Crystal record: Pb2OBrI (Cmme)

This crystal was modelled from Pb2OClI (Cmme; itself a constructed crystal) by replacing Cl by Br.

Our DFT code relaxed the cell in r2SCAN, with our DFT code's soft PAW datasets, plane waves to 500 eV, Gaussian smearing of 0.02 eV. That geometry also served for G0W0@r2SCAN (VASP). A copy was also relaxed with PBEsol (our DFT code).

Computing times, on virtual CPUs of a shared AMD EPYC server
Method | k-points | One run
r2SCAN (our DFT code) | 4×4×4 | 55 s on 1 CPU
PBEsol (our DFT code) | 4×4×4 | 27 s on 1 CPU
revTPSS (VASP) | 4×4×4 | not given
OFR2 (VASP) | 4×4×4 | not given
DD-r2SCANH (our DFT code) | 3×3×2 | 45 s on 2 CPUs
HSE06 (our DFT code) | 3×3×3 | 42 s on 2 CPUs
G0W0@r2SCAN (VASP) | 3×3×2 | not given
evGW0@r2SCAN (VASP) | 2×2×2 | not given
One run is the wall time to compute the 10-atom cell from scratch, at fixed geometry with those k-points, plus any analysis of its bands, orbitals and charges, which differs between methods. One run of DD-r2SCANH (our DFT code) leaves out the run for its permittivity. Semilocal runs correct the energies, forces and stresses of HSE06 (our DFT code) for a coarse k-mesh, and a single run's time leaves them out.

A machine-learned potential finds that this structure, once disturbed, distorts and gains at least 17 meV per atom. The G0W0@r2SCAN gap is rough, as its basis and k-mesh aren't fully converged. Spin-orbit coupling is left out of the properties listed below, though the crystal holds I and Pb. The formation energy's elemental references include the Br2 molecule and the I2 molecule.

Method | Band gap (eV) | Formation energy (eV/atom) | Volume per atom (Å³) | Harmonic-mean electron mass (m_e)
r2SCAN | 1.32 | −1.128 | 30.00 | 0.339
G0W0@r2SCAN | 1.84 | n/a | n/a | n/a
PBEsol | 0.71 | −1.005 | 28.56 | 0.292

In r2SCAN the gap is direct; the valence edge is mainly Br p; the conduction edge is mainly Pb p. The self-consistent evGW0@r2SCAN in the program VASP gives a band gap of 1.78 eV. The hybrid DD-r2SCANH in our DFT code disagrees on the band gap, giving 2.31 eV.

At 0 K, r2SCAN finds no imaginary vibration at the zone centre, though PBEsol finds it unstable against strain.

The crystal is orthorhombic, Cmme (No. 67), with a = 6.437 Å, b = 13.456 Å, c = 6.927 Å. Its sites are O 4a (1/4, 0, 0); Br 4b (1/4, 0, 1/2); I 4g (0, 1/4, 0.221); Pb 8m (0, 0.5969, 0.170).